Relaxed structures from a DFT study of an O vacancy holding one H in amorphous In-Zn oxide (In:Zn = 1:5)

They can include metastable forms and reference structures, such as a clean host or a free molecule. Learned potentials proposed many of the starting structures, and made any amorphous part.

A periodic cell (HIn12O77Zn60, charge +1), relaxed in r2SCAN:
150
Lattice="12.2896 0 0 0 12.2896 0 0 0 12.2896" pbc="T T T"
Zn 9.531 5.092 0.026
Zn 5.73 0.169 0.157
O 3.831 0.638 0.208
Zn 6.799 3.28 0.221
O 0.769 8.073 0.34
H 2.353 3.251 0.411
Zn 11.223 8.799 0.587
O 0.418 1.39 0.656
O 7.097 1.389 0.709
O 10.44 6.908 0.652
O 9.265 9.64 0.713
Zn 2.414 4.904 1.029
O 6.58 7.347 0.966
O 6.487 10.799 1.001
O 9.933 0.737 1.068
O 5.74 4.56 1.278
Zn 4.616 7.741 1.262
Zn 2.871 11.646 1.276
Zn 7.644 8.926 1.392
O 0.665 5.544 1.594
O 11.746 10.599 1.7
Zn 9.875 11.149 1.761
Zn 1.511 7.329 1.932
Zn 1.609 2.123 1.975
O 8.686 5.2 1.999
O 3.332 6.471 2.007
Zn 11.268 1.699 2.059
Zn 8.163 0.864 2.219
Zn 6.897 5.892 2.241
Zn 4.741 3.476 2.48
Zn 10.025 6.85 2.495
O 4.759 9.073 2.732
O 2.721 3.364 2.772
Zn 6.163 10.52 2.864
O 11.081 3.327 3.089
O 2.807 11.304 3.105
Zn 12.245 5.02 3.287
O 7.455 9.026 3.321
O 1.33 8.622 3.376
Zn 12.06 9.797 3.443
O 9.062 11.719 3.428
O 0.525 1.35 3.487
O 4.893 1.822 3.501
Zn 3.092 9.367 3.544
O 10.499 8.579 3.646
O 8.245 2.148 3.656
In 9.184 4.058 3.69
Zn 3.423 5.933 3.891
Zn 4.243 0.024 4.034
O 10.561 5.796 4.052
Zn 5.69 8.072 4.106
Zn 9.038 9.843 4.078
O 4.584 4.481 4.292
O 6.032 11.718 4.331
Zn 1.393 12.137 4.318
O 6.836 6.446 4.425
O 1.474 5.581 4.5
Zn 6.548 1.513 4.569
Zn 11.914 2.586 4.742
In 3.313 2.763 4.772
Zn 9.279 0.757 4.859
O 3.623 7.687 4.931
Zn 1.668 7.545 4.968
Zn 10.898 7.426 5.19
O 0.148 10.82 5.158
O 2.915 0.694 5.327
In 6.186 4.754 5.609
O 8.323 4.102 5.733
O 10.781 1.471 5.85
O 5.98 8.995 5.89
In 7.735 7.8 6.008
O 8.648 9.768 5.981
O 7.796 0.645 6.091
O 5.887 2.666 6.098
O 11.562 4.048 6.147
O 0.245 7.509 6.247
In 6.751 11.033 6.249
O 2.227 3.435 6.427
Zn 11.704 12.167 6.4
Zn 9.859 5.057 6.489
In 0.947 5.236 6.525
O 9.58 6.985 6.56
Zn 0.623 9.449 6.57
Zn 4.229 8.596 6.656
O 2.607 9.769 6.69
Zn 2.803 11.752 6.946
O 5.058 5.663 7.102
O 4.881 11.791 7.141
In 7.77 2.432 7.278
Zn 5.019 1.395 7.365
O 1.051 0.465 7.499
Zn 11.03 2.7 7.535
Zn 3.627 4.541 7.613
Zn 9.407 10.196 7.722
O 10.634 11.642 7.951
O 7.366 7.307 8.086
O 2.038 5.488 8.246
In 1.926 2.232 8.284
O 7.48 10.646 8.28
O 3.99 2.74 8.392
O 10.04 4.997 8.498
O 0.389 9.76 8.486
O 9.451 2.297 8.588
O 4.768 8.959 8.628
O 6.535 1.402 8.712
O 7.092 4.075 8.657
Zn 6.194 5.817 8.656
Zn 2.357 9.504 8.686
O 0.099 3.13 8.922
In 9.292 6.903 8.869
Zn 6.721 8.953 8.895
Zn 4.733 10.956 8.92
Zn 0.208 11.633 8.943
O 2.827 11.39 9.112
O 9.839 8.868 9.178
Zn 10.013 0.591 9.302
Zn 5.688 2.954 9.506
Zn 11.648 4.885 9.59
Zn 7.112 12.107 9.56
Zn 8.722 3.998 9.767
Zn 11.83 8.601 9.775
Zn 1.837 6.284 10
O 2.38 8.161 10.008
O 12.131 6.694 10.167
Zn 4.285 7.819 10.221
O 11.745 0.493 10.415
O 2.131 1.805 10.415
O 5.556 6.373 10.431
O 5.546 11.515 10.615
O 8.773 12.105 10.631
O 8.647 5.992 10.711
O 7.286 8.959 10.814
Zn 2.882 12.244 10.8
In 9.16 9.999 10.92
In 0.182 2.429 11.048
O 11.301 9.961 11.19
O 5.168 3.23 11.295
Zn 7.187 7.023 11.402
O 11.468 4.237 11.477
O 2.829 5.495 11.479
O 8.573 3.32 11.619
Zn 3.446 2.482 11.736
Zn 4.697 5.121 11.669
Zn 5.75 9.882 11.723
Zn 2.174 9.041 11.765
Zn 8.809 1.383 11.867
O 4.174 8.799 11.985
O 1.888 10.994 12.04
Zn 12.133 6.176 12.169
In 12.172 11.651 12.196

A periodic cell (HIn12O77Zn60, charge +1), relaxed in HSE06:
150
Lattice="12.2896 0 0 0 12.2896 0 0 0 12.2896" pbc="T T T"
Zn 6.756 3.194 0.124
Zn 5.722 0.143 0.163
O 3.825 0.619 0.222
O 0.768 8.078 0.344
H 2.376 3.238 0.442
O 0.416 1.399 0.649
Zn 11.221 8.813 0.587
O 7.099 1.352 0.702
O 10.435 6.925 0.668
O 9.26 9.669 0.701
O 6.575 7.367 0.908
Zn 2.401 4.929 1.018
O 6.434 10.767 1.013
O 9.931 0.749 1.084
O 5.693 4.483 1.186
Zn 4.613 7.761 1.277
Zn 2.882 11.601 1.283
Zn 7.625 8.963 1.365
O 0.655 5.554 1.596
O 11.752 10.612 1.701
Zn 9.886 11.157 1.772
Zn 6.96 5.768 1.858
Zn 1.515 7.333 1.934
Zn 1.613 2.142 1.98
O 8.724 5.151 1.991
O 3.336 6.469 2.003
Zn 11.281 1.708 2.059
Zn 8.185 0.889 2.225
Zn 4.729 3.496 2.5
Zn 10.032 6.868 2.509
O 2.721 3.376 2.802
O 4.79 9.02 2.784
Zn 6.157 10.5 2.89
O 11.079 3.329 3.109
O 2.846 11.281 3.118
Zn 12.235 5.026 3.287
O 7.479 9.027 3.291
O 1.352 8.629 3.368
Zn 12.077 9.792 3.445
O 9.07 11.715 3.434
O 0.532 1.348 3.473
O 4.894 1.844 3.52
Zn 3.132 9.341 3.613
O 8.25 2.164 3.66
In 9.193 4.064 3.72
O 10.512 8.586 3.661
Zn 3.436 5.952 3.898
Zn 4.25 0.046 4.044
O 10.543 5.802 4.057
Zn 5.805 8.059 4.127
Zn 9.034 9.835 4.093
O 4.611 4.504 4.299
O 6.037 11.73 4.331
Zn 1.417 12.141 4.3
O 1.467 5.578 4.5
Zn 6.554 1.532 4.573
Zn 11.912 2.574 4.744
O 6.891 6.509 4.683
In 3.322 2.783 4.775
Zn 9.272 0.758 4.862
Zn 1.646 7.534 4.95
O 3.596 7.688 4.957
Zn 10.873 7.428 5.213
O 0.172 10.829 5.155
O 2.918 0.717 5.327
In 6.185 4.777 5.649
O 8.338 4.087 5.744
O 10.79 1.458 5.845
O 5.993 9.04 5.917
O 8.655 9.764 5.995
O 7.79 0.65 6.09
O 5.902 2.689 6.1
In 7.745 7.822 6.12
O 11.55 4.057 6.154
O 0.243 7.514 6.239
In 6.747 11.048 6.25
O 2.212 3.433 6.41
Zn 11.719 12.164 6.4
Zn 9.841 5.069 6.519
In 0.932 5.231 6.503
O 9.606 6.999 6.63
Zn 4.237 8.624 6.643
Zn 0.633 9.446 6.571
O 2.61 9.779 6.695
Zn 2.801 11.756 6.941
O 5.033 5.636 7.143
O 4.875 11.799 7.136
Zn 5.025 1.4 7.336
In 7.773 2.432 7.268
O 1.06 0.472 7.505
Zn 11.028 2.703 7.528
Zn 3.586 4.536 7.612
Zn 9.408 10.205 7.734
O 10.65 11.639 7.95
O 1.98 5.458 8.237
O 7.386 7.316 8.163
In 1.908 2.235 8.282
O 7.481 10.663 8.269
O 3.957 2.719 8.361
O 10.035 4.994 8.525
O 0.39 9.76 8.486
O 9.447 2.286 8.565
O 7.089 4.073 8.643
O 4.77 8.976 8.643
O 6.539 1.4 8.684
Zn 6.2 5.819 8.658
Zn 2.354 9.513 8.686
O 0.092 3.11 8.933
In 9.321 6.902 8.906
Zn 6.719 8.986 8.902
Zn 4.719 10.972 8.914
Zn 0.214 11.636 8.942
O 2.819 11.39 9.126
O 9.831 8.872 9.202
Zn 10.022 0.589 9.292
Zn 5.664 2.947 9.441
Zn 11.648 4.872 9.601
Zn 7.113 12.115 9.554
Zn 8.713 3.983 9.75
Zn 11.825 8.615 9.777
Zn 1.814 6.293 9.976
O 2.375 8.158 9.998
O 12.109 6.695 10.171
Zn 4.278 7.834 10.219
O 11.744 0.489 10.43
O 2.112 1.801 10.412
O 5.537 6.373 10.424
O 5.551 11.522 10.606
O 8.78 12.103 10.616
O 8.653 5.991 10.727
O 7.294 8.992 10.817
Zn 2.859 12.242 10.812
In 9.171 10.015 10.925
In 0.177 2.418 11.047
O 5.136 3.199 11.227
O 11.303 9.975 11.197
Zn 7.181 7.056 11.331
O 11.457 4.218 11.484
O 2.789 5.464 11.451
O 8.559 3.293 11.591
Zn 4.65 5.083 11.582
Zn 3.434 2.45 11.73
Zn 5.733 9.886 11.703
Zn 2.165 9.035 11.754
Zn 8.816 1.363 11.871
O 4.161 8.801 11.989
O 1.877 10.988 12.051
Zn 12.127 6.207 12.177
In 12.178 11.653 12.202
Zn 9.579 5.054 12.285

A periodic cell (HIn12O77Zn60, charge +1), relaxed in r2SCAN:
150
Lattice="12.2896 0 0 0 12.2896 0 0 0 12.2896" pbc="T T T"
Zn 9.556 5.098 0.033
Zn 5.767 0.179 0.124
O 3.868 0.618 0.207
Zn 6.862 3.251 0.242
O 0.838 8 0.305
O 10.517 6.889 0.64
Zn 11.276 8.763 0.566
O 0.538 1.446 0.664
O 7.156 1.362 0.719
O 9.238 9.574 0.711
O 10.026 0.554 0.927
Zn 2.482 4.711 1.004
O 6.594 7.339 0.976
O 6.51 10.816 1.004
Zn 4.643 7.733 1.249
O 5.824 4.554 1.291
Zn 2.85 11.678 1.294
Zn 7.615 8.933 1.433
O 0.789 5.437 1.546
O 11.757 10.459 1.678
Zn 9.899 11.029 1.79
O 3.383 6.404 1.929
Zn 1.53 7.246 1.935
Zn 11.287 1.571 1.983
O 8.733 5.21 2.012
Zn 8.236 0.779 2.186
Zn 4.455 3.55 2.247
Zn 1.698 1.941 2.255
Zn 6.943 5.896 2.27
Zn 10.139 6.778 2.484
O 4.776 9.084 2.683
Zn 6.114 10.575 2.862
O 3.69 1.868 2.953
O 10.983 3.139 3.014
O 2.845 11.239 3.11
O 0.322 0.798 3.283
Zn 0.147 4.823 3.301
O 1.334 8.577 3.347
O 7.41 9.098 3.359
O 9.092 11.699 3.426
Zn 3.096 9.332 3.486
Zn 12.054 9.745 3.462
O 8.236 2.103 3.603
O 1.333 3.24 3.698
In 9.253 4.015 3.675
O 10.486 8.519 3.657
Zn 3.433 6.005 3.893
Zn 4.146 0.196 3.954
O 10.725 5.703 3.991
O 4.423 4.343 4.123
Zn 5.671 8.098 4.093
Zn 9.061 9.8 4.094
O 5.953 11.926 4.24
Zn 1.397 11.951 4.331
O 6.753 6.417 4.364
Zn 12.065 2.372 4.532
Zn 6.729 1.422 4.621
O 1.581 5.74 4.579
Zn 9.402 0.755 4.83
In 3.025 2.803 4.835
O 3.66 7.763 4.909
Zn 1.672 7.645 5.036
Zn 10.911 7.32 5.173
O 0.112 10.716 5.229
O 2.844 0.678 5.36
In 6.106 4.666 5.445
O 8.265 4.065 5.699
O 10.907 1.488 5.793
O 5.81 2.564 5.897
O 5.972 9.047 5.873
In 7.693 7.8 6.011
O 8.627 9.772 5.982
O 7.905 0.62 6.096
O 11.501 4.139 6.223
In 6.758 11.055 6.233
O 0.209 7.524 6.292
Zn 11.751 12.161 6.411
Zn 9.793 5.028 6.523
In 0.908 5.266 6.523
O 9.518 6.955 6.508
O 2.188 3.473 6.596
Zn 4.213 8.708 6.649
Zn 0.576 9.427 6.667
O 2.577 9.8 6.755
O 5.101 5.563 7.016
Zn 2.78 11.787 6.97
O 4.893 11.782 7.107
Zn 4.985 1.4 7.303
In 7.776 2.451 7.269
Zn 11.099 2.706 7.484
O 1.042 0.504 7.576
Zn 3.62 4.551 7.605
Zn 9.397 10.227 7.713
O 10.644 11.653 7.945
O 7.319 7.304 8.091
O 2.096 5.62 8.182
O 7.473 10.655 8.254
In 1.938 2.246 8.4
O 4.017 2.729 8.387
O 9.485 2.311 8.525
O 9.952 5.02 8.533
O 6.521 1.395 8.634
Zn 6.175 5.776 8.621
O 4.761 9.011 8.63
O 0.408 9.798 8.569
O 7.056 4.032 8.674
Zn 2.378 9.623 8.759
In 9.251 6.924 8.893
Zn 6.714 8.977 8.889
Zn 4.759 11.023 8.93
O 0.099 3.154 8.98
Zn 0.18 11.664 8.992
O 9.801 8.89 9.174
O 2.874 11.517 9.152
Zn 10.043 0.631 9.287
Zn 7.147 12.13 9.515
Zn 5.655 2.881 9.552
Zn 11.573 4.881 9.586
Zn 8.691 3.998 9.779
Zn 1.682 6.508 9.789
Zn 11.762 8.655 9.797
O 2.414 8.239 10.046
O 12.045 6.731 10.114
Zn 4.313 7.853 10.206
O 11.759 0.543 10.444
O 5.508 6.342 10.437
O 2.216 2.045 10.589
O 5.617 11.531 10.607
O 8.789 12.107 10.58
O 8.615 5.992 10.739
Zn 2.856 0.1 10.838
H 2.68 4.497 10.756
O 7.271 8.956 10.802
In 9.141 10.011 10.947
In 0.183 2.475 11.117
O 2.751 5.337 11.237
O 11.28 9.992 11.212
O 5.187 3.194 11.347
Zn 7.169 7.035 11.408
O 11.453 4.291 11.489
O 8.618 3.285 11.61
Zn 5.762 9.902 11.729
Zn 8.855 1.351 11.844
Zn 4.846 5.088 11.768
Zn 2.188 9.11 11.811
O 4.194 8.806 11.983
O 1.863 11.05 12.04
Zn 3.461 2.54 12.181
Zn 12.185 6.137 12.165
In 12.132 11.699 12.256

A periodic cell (HIn12O77Zn60, charge +1), relaxed in HSE06:
150
Lattice="12.2896 0 0 0 12.2896 0 0 0 12.2896" pbc="T T T"
Zn 9.548 5.098 0.036
Zn 5.769 0.17 0.131
O 3.868 0.604 0.209
Zn 6.85 3.238 0.232
O 0.831 8.007 0.306
O 0.537 1.434 0.638
O 10.508 6.889 0.648
Zn 11.269 8.769 0.564
O 7.151 1.359 0.723
O 9.231 9.594 0.703
O 9.999 0.583 0.947
Zn 2.461 4.726 1.009
O 6.598 7.345 0.982
O 6.48 10.802 1.012
O 5.822 4.548 1.282
Zn 4.648 7.749 1.259
Zn 2.859 11.652 1.287
Zn 7.605 8.957 1.431
O 0.774 5.453 1.552
O 11.757 10.475 1.668
Zn 9.906 11.047 1.779
O 3.386 6.409 1.937
Zn 1.533 7.252 1.927
Zn 11.309 1.581 1.96
O 8.731 5.2 2.036
Zn 8.271 0.823 2.19
Zn 1.712 1.965 2.238
Zn 4.474 3.557 2.272
Zn 6.946 5.889 2.254
Zn 10.131 6.775 2.494
O 4.78 9.077 2.703
Zn 6.115 10.57 2.879
O 3.698 1.879 2.967
O 10.974 3.133 3.014
O 2.864 11.235 3.108
O 0.352 0.804 3.252
Zn 0.142 4.823 3.302
O 1.345 8.58 3.343
O 7.415 9.102 3.36
O 9.109 11.698 3.428
Zn 3.107 9.332 3.515
Zn 12.059 9.736 3.454
O 8.242 2.116 3.62
O 1.329 3.245 3.693
In 9.264 4.018 3.69
O 10.487 8.525 3.657
Zn 3.438 6.002 3.897
Zn 4.143 0.206 3.961
O 10.721 5.698 3.995
Zn 5.686 8.101 4.108
Zn 9.058 9.807 4.101
O 4.426 4.338 4.151
O 5.95 11.933 4.248
Zn 1.412 11.955 4.313
O 6.753 6.418 4.393
Zn 12.067 2.343 4.498
Zn 6.742 1.418 4.635
O 1.587 5.731 4.586
Zn 9.399 0.755 4.839
In 3.005 2.807 4.826
O 3.661 7.761 4.919
Zn 1.672 7.631 5.021
Zn 10.902 7.319 5.175
O 0.13 10.727 5.22
O 2.844 0.69 5.365
In 6.112 4.67 5.46
O 8.269 4.07 5.699
O 10.925 1.481 5.783
O 5.848 2.576 5.912
O 5.982 9.053 5.884
In 7.692 7.807 6.024
O 8.618 9.769 5.987
O 7.907 0.615 6.107
O 11.49 4.17 6.248
In 6.758 11.058 6.24
O 0.213 7.532 6.273
Zn 11.766 12.162 6.414
Zn 9.778 5.044 6.543
In 0.906 5.259 6.51
O 9.508 6.968 6.511
O 2.18 3.464 6.587
Zn 4.22 8.709 6.654
Zn 0.582 9.427 6.661
O 2.581 9.797 6.757
O 5.105 5.544 7.026
Zn 2.787 11.781 6.97
O 4.899 11.787 7.107
Zn 5 1.407 7.296
In 7.775 2.453 7.272
Zn 11.103 2.71 7.471
O 1.055 0.504 7.585
Zn 3.608 4.545 7.594
Zn 9.393 10.226 7.716
O 10.65 11.647 7.937
O 7.326 7.305 8.095
O 2.08 5.611 8.161
O 7.469 10.658 8.249
In 1.931 2.248 8.391
O 3.999 2.719 8.375
O 9.486 2.307 8.503
O 6.527 1.397 8.631
O 9.94 5.038 8.552
Zn 6.182 5.777 8.623
O 4.771 9.011 8.637
O 0.403 9.791 8.565
O 7.053 4.028 8.673
Zn 2.369 9.622 8.757
In 9.237 6.928 8.912
Zn 6.722 8.98 8.891
Zn 4.754 11.019 8.926
O 0.102 3.144 8.978
Zn 0.178 11.66 8.985
O 9.79 8.883 9.186
O 2.875 11.504 9.157
Zn 10.045 0.627 9.273
Zn 5.641 2.879 9.533
Zn 7.145 12.129 9.512
Zn 11.563 4.872 9.595
Zn 8.678 4.004 9.78
Zn 1.683 6.503 9.768
Zn 11.754 8.652 9.794
O 2.417 8.229 10.033
O 12.053 6.723 10.115
Zn 4.314 7.857 10.207
O 11.758 0.533 10.448
O 5.505 6.339 10.438
O 2.207 2.034 10.572
O 5.62 11.533 10.601
O 8.793 12.105 10.571
O 8.607 6.002 10.747
Zn 2.851 0.095 10.839
H 2.655 4.483 10.769
O 7.277 8.966 10.803
In 9.141 10.018 10.949
In 0.185 2.46 11.101
O 2.747 5.326 11.23
O 11.271 9.995 11.21
O 5.185 3.187 11.334
Zn 7.154 7.047 11.409
O 11.465 4.268 11.487
O 8.611 3.287 11.606
Zn 5.757 9.905 11.718
Zn 8.839 1.347 11.843
Zn 4.831 5.072 11.751
Zn 2.187 9.093 11.798
O 4.193 8.801 11.982
O 1.864 11.037 12.038
Zn 3.462 2.522 12.158
Zn 12.172 6.141 12.167
In 12.149 11.685 12.244

A periodic cell (HIn12O77Zn60, charge +1), relaxed in r2SCAN:
150
Lattice="12.2896 0 0 0 12.2896 0 0 0 12.2896" pbc="T T T"
Zn 9.557 5.116 0.003
Zn 5.75 0.155 0.146
O 3.855 0.601 0.241
Zn 6.834 3.304 0.254
O 0.821 8.012 0.302
O 0.425 1.512 0.595
O 10.523 6.927 0.649
Zn 11.282 8.797 0.555
O 7.124 1.365 0.683
O 9.254 9.607 0.705
O 9.971 0.648 0.983
Zn 2.481 4.728 0.956
O 6.597 7.298 0.951
O 6.504 10.781 0.99
Zn 4.643 7.663 1.212
Zn 2.824 11.643 1.281
Zn 7.634 8.893 1.371
O 5.994 4.404 1.557
O 0.745 5.414 1.565
O 11.755 10.54 1.662
Zn 9.884 11.091 1.768
O 3.365 6.37 1.933
Zn 1.548 7.227 1.884
Zn 11.278 1.632 2.002
Zn 1.649 2.3 2.013
O 8.789 5.234 1.971
Zn 8.191 0.822 2.181
Zn 6.974 5.887 2.285
Zn 4.73 3.402 2.456
Zn 10.016 6.881 2.477
O 4.778 9.02 2.672
Zn 6.155 10.506 2.841
O 11.076 3.257 3.069
O 2.818 11.204 3.088
O 0.478 1.047 3.204
Zn 12.127 5.026 3.191
O 1.32 8.549 3.309
O 7.461 9.026 3.309
Zn 12.07 9.758 3.415
O 9.08 11.732 3.42
O 4.689 1.776 3.461
Zn 3.094 9.286 3.464
O 8.198 2.13 3.613
In 9.197 4.014 3.647
O 10.486 8.567 3.641
O 1.714 3.173 3.847
Zn 3.472 6.017 3.866
H 1.767 4.163 4.013
O 10.541 5.783 4.044
Zn 4.192 12.227 4.035
Zn 5.716 8.087 4.076
Zn 9.043 9.852 4.071
O 4.43 4.412 4.219
Zn 1.372 12.04 4.244
O 6.021 11.736 4.301
O 6.809 6.432 4.389
Zn 6.507 1.475 4.502
O 1.482 5.615 4.474
Zn 12.163 2.478 4.575
Zn 9.32 0.815 4.838
O 3.607 7.725 4.902
Zn 1.643 7.564 4.961
In 3.467 2.635 5.068
Zn 10.886 7.412 5.184
O 0.139 10.764 5.158
O 2.86 0.582 5.335
In 6.132 4.713 5.486
O 10.917 1.493 5.722
O 8.264 4.073 5.708
O 5.971 9.01 5.86
O 7.796 0.696 6.048
O 5.701 2.611 5.996
In 7.719 7.807 6.003
O 8.633 9.779 5.966
O 11.563 4.101 6.146
O 0.23 7.513 6.237
In 6.758 11.054 6.233
Zn 11.752 12.176 6.372
Zn 9.843 5.041 6.461
In 0.957 5.233 6.532
O 9.551 6.974 6.533
O 2.28 3.446 6.602
Zn 4.215 8.66 6.634
Zn 0.612 9.437 6.585
O 2.594 9.784 6.735
O 5.085 5.62 7.017
Zn 2.774 11.768 6.983
O 4.895 11.796 7.145
In 7.765 2.457 7.259
Zn 11.105 2.693 7.448
Zn 5.033 1.379 7.457
O 1.05 0.531 7.555
Zn 3.647 4.567 7.66
Zn 9.41 10.225 7.699
O 10.63 11.679 7.895
O 7.357 7.319 8.076
O 2.121 5.674 8.164
O 7.482 10.653 8.248
In 1.968 2.254 8.426
O 9.498 2.311 8.489
O 4.049 2.753 8.476
O 9.973 5.011 8.479
O 0.375 9.807 8.489
Zn 6.22 5.797 8.567
O 4.775 9.001 8.604
O 6.579 1.405 8.719
O 7.059 4.037 8.666
Zn 2.334 9.577 8.722
O 0.114 3.187 8.932
In 9.286 6.924 8.873
Zn 6.725 8.97 8.886
Zn 4.731 10.983 8.939
Zn 0.172 11.673 8.945
O 2.843 11.467 9.146
O 9.813 8.897 9.159
Zn 10.019 0.626 9.267
Zn 7.139 12.087 9.549
Zn 5.717 2.89 9.625
Zn 11.584 4.91 9.554
Zn 8.715 4.003 9.75
Zn 11.794 8.655 9.762
Zn 1.722 6.372 9.911
O 2.364 8.205 10.015
O 12.045 6.741 10.092
Zn 4.275 7.883 10.164
O 5.473 6.358 10.327
O 11.743 0.552 10.392
O 2.189 1.958 10.589
O 5.587 11.509 10.614
O 8.8 12.094 10.59
O 8.613 5.994 10.704
Zn 2.848 0.066 10.833
O 7.271 8.928 10.802
In 9.15 9.991 10.93
In 0.162 2.511 11.047
Zn 4.395 5.019 11.168
O 11.297 9.998 11.186
O 5.124 3.252 11.392
O 2.554 5.316 11.356
Zn 7.113 6.97 11.376
O 11.407 4.316 11.457
O 8.57 3.294 11.574
Zn 5.752 9.869 11.721
Zn 8.816 1.367 11.832
Zn 2.174 9.091 11.775
O 4.179 8.775 11.967
O 1.845 11.038 12.027
Zn 12.179 6.151 12.142
Zn 3.398 2.516 12.193
In 12.124 11.732 12.204

A periodic cell (HIn12O77Zn60, charge +1), relaxed in HSE06:
150
Lattice="12.2896 0 0 0 12.2896 0 0 0 12.2896" pbc="T T T"
Zn 9.55 5.108 0.006
Zn 5.751 0.147 0.15
O 3.854 0.591 0.237
Zn 6.816 3.286 0.244
O 0.812 8.019 0.303
O 0.421 1.489 0.571
Zn 11.271 8.802 0.551
O 7.118 1.361 0.688
O 10.508 6.929 0.655
O 9.248 9.63 0.693
Zn 2.46 4.765 0.947
O 9.945 0.678 1.005
O 6.603 7.306 0.953
O 6.475 10.768 0.997
Zn 4.649 7.682 1.22
Zn 2.834 11.628 1.277
Zn 7.624 8.921 1.366
O 5.977 4.405 1.536
O 0.728 5.434 1.571
O 11.755 10.556 1.654
Zn 9.891 11.111 1.759
O 3.362 6.385 1.937
Zn 1.54 7.238 1.883
Zn 11.3 1.638 1.983
Zn 1.67 2.296 2.003
O 8.787 5.216 1.994
Zn 8.215 0.861 2.189
Zn 6.978 5.875 2.255
Zn 4.74 3.414 2.48
Zn 10.014 6.875 2.485
O 4.783 9.011 2.692
Zn 6.154 10.498 2.857
O 11.076 3.248 3.077
O 2.847 11.204 3.089
O 0.513 1.048 3.177
Zn 12.133 5.01 3.2
O 1.33 8.556 3.309
O 7.467 9.028 3.305
Zn 12.071 9.753 3.409
O 9.094 11.731 3.423
O 4.693 1.79 3.483
Zn 3.105 9.287 3.493
O 8.202 2.147 3.629
O 10.487 8.571 3.643
In 9.213 4.015 3.665
O 1.716 3.179 3.855
Zn 3.471 6.017 3.865
H 1.763 4.16 4.032
O 10.543 5.777 4.042
Zn 4.199 12.245 4.049
Zn 5.736 8.088 4.087
Zn 9.04 9.855 4.076
O 4.436 4.418 4.238
Zn 1.396 12.041 4.231
O 6.025 11.738 4.309
O 6.814 6.433 4.422
Zn 6.513 1.48 4.519
O 1.484 5.606 4.485
Zn 12.175 2.447 4.553
Zn 9.315 0.815 4.845
Zn 1.64 7.553 4.948
O 3.603 7.721 4.91
In 3.462 2.642 5.067
O 0.157 10.775 5.15
Zn 10.877 7.405 5.186
O 2.866 0.595 5.344
In 6.133 4.719 5.5
O 10.934 1.488 5.712
O 8.261 4.074 5.712
O 5.979 9.013 5.868
O 5.708 2.624 6.001
In 7.717 7.81 6.016
O 8.623 9.774 5.969
O 7.794 0.701 6.058
O 11.549 4.127 6.169
O 0.23 7.521 6.222
In 6.757 11.056 6.233
Zn 11.763 12.175 6.373
Zn 9.825 5.052 6.485
In 0.951 5.223 6.524
O 9.54 6.983 6.537
O 2.274 3.436 6.595
Zn 4.22 8.661 6.635
Zn 0.617 9.436 6.582
O 2.597 9.779 6.736
O 5.088 5.601 7.03
Zn 2.779 11.759 6.983
O 4.901 11.797 7.142
In 7.766 2.459 7.263
Zn 5.047 1.381 7.446
Zn 11.109 2.695 7.44
O 1.06 0.529 7.561
Zn 3.634 4.56 7.65
Zn 9.404 10.222 7.7
O 10.633 11.671 7.886
O 2.1 5.656 8.149
O 7.363 7.321 8.08
O 7.478 10.659 8.238
In 1.958 2.252 8.417
O 9.498 2.307 8.47
O 4.028 2.738 8.464
O 9.961 5.028 8.5
O 0.371 9.799 8.487
Zn 6.225 5.799 8.57
O 4.784 9.001 8.608
O 6.584 1.409 8.711
O 7.056 4.035 8.661
Zn 2.325 9.575 8.72
O 0.115 3.174 8.936
In 9.274 6.927 8.888
Zn 6.733 8.976 8.884
Zn 4.727 10.979 8.931
Zn 0.17 11.667 8.937
O 2.845 11.455 9.148
O 9.803 8.89 9.169
Zn 10.022 0.621 9.254
Zn 7.139 12.089 9.542
Zn 5.7 2.889 9.599
Zn 11.571 4.898 9.569
Zn 8.699 4.01 9.754
Zn 11.788 8.648 9.759
Zn 1.725 6.366 9.899
O 2.369 8.197 10.004
O 12.051 6.729 10.099
Zn 4.277 7.888 10.163
O 5.476 6.362 10.326
O 11.74 0.539 10.394
O 2.174 1.941 10.569
O 5.59 11.513 10.604
O 8.803 12.095 10.579
O 8.608 6.003 10.71
Zn 2.845 0.054 10.832
O 7.279 8.943 10.8
In 9.153 10.001 10.929
In 0.159 2.491 11.038
Zn 4.412 5.027 11.181
O 11.289 9.999 11.183
O 2.569 5.311 11.347
O 5.118 3.25 11.372
Zn 7.109 6.989 11.373
O 11.412 4.288 11.46
O 8.561 3.295 11.572
Zn 5.749 9.876 11.708
Zn 8.803 1.364 11.836
Zn 2.175 9.073 11.765
O 4.181 8.774 11.965
O 1.849 11.024 12.027
Zn 3.396 2.5 12.143
Zn 12.16 6.157 12.146
In 12.145 11.714 12.191
